Crystal record: LaPd4Al3 (C2/m)

LaPd4Al3 was built from LaPt4Al3 (R-3m; itself a constructed crystal) by replacing Pt by Pd.

How was it computed?
Structure relaxed by r2SCAN in the program VASP. Also run on that structure: the hybrid HSE06 (VASP). Relaxed separately: PBEsol (VASP) and the machine-learned potential PET-OMat-S.

Computing times, on virtual CPUs of a shared Intel Xeon server
Method | k-points | One run
r2SCAN (VASP) | 10×10×4 | not given
r2SCAN (GPAW) | 10×10×4 | 9.6 min on 8 CPUs
PBEsol (VASP) | 10×10×4 | not given
TM (VASP) | 10×10×4 | not given
HSE06 (VASP) | 8×8×4 | not given
PET-OMat-S | n/a | under 1 s on 1 CPU
One run is the wall time to compute the 8-atom cell from scratch, at fixed geometry with those k-points, plus any analysis of its bands, orbitals and charges, which differs between methods. HSE06 (VASP) takes its exact exchange from every second k-point along each axis.

To within 0.02 Å, the relaxed crystal has the higher symmetry R-3m. In a test of crystals so near a higher symmetry, about one in twenty had stopped over 1 meV per atom short of its minimum. HSE06 tends to make a metal's bands too wide and its moments too large, so a GGA is often nearer to measurement. The density of states is a broadened average over interpolated bands, and can be 20% or more from the value at the Fermi level itself. The k-mesh alone can make changes of about 3% in the density of states, so its trend here is hardly resolved.

Where are the atoms?
The crystal is monoclinic, C2/m (No. 12), with a = 7.426 Å, b = 4.287 Å, c = 9.226 Å, β = 105.5°. Its sites are Al 2d (0, 1/2, 1/2), 4i (0.236, 0, 0.707); La 2a (0, 0, 0); Pd 4i (0.136, 0, 0.407), 4i (0.407, 0, 0.220).

What does the calculation predict?
Property | Method and value
Formation energy (eV/atom) | r2SCAN gives −0.908, PBEsol gives −0.869, PET-OMat-S gives −0.875
Volume per atom (Å³) | r2SCAN gives 17.69, PBEsol gives 17.31, PET-OMat-S gives 17.99
Bulk modulus (GPa) | PET-OMat-S gives 102
Density of states at E_F (states/eV per atom) | r2SCAN gives 0.45, HSE06 gives 0.38, PBEsol gives 0.51

It has no band gap in r2SCAN. It has none in HSE06 either.

What is known of its stability?
At 0 K, PET-OMat-S finds no imaginary vibration in a supercell of 32 atoms.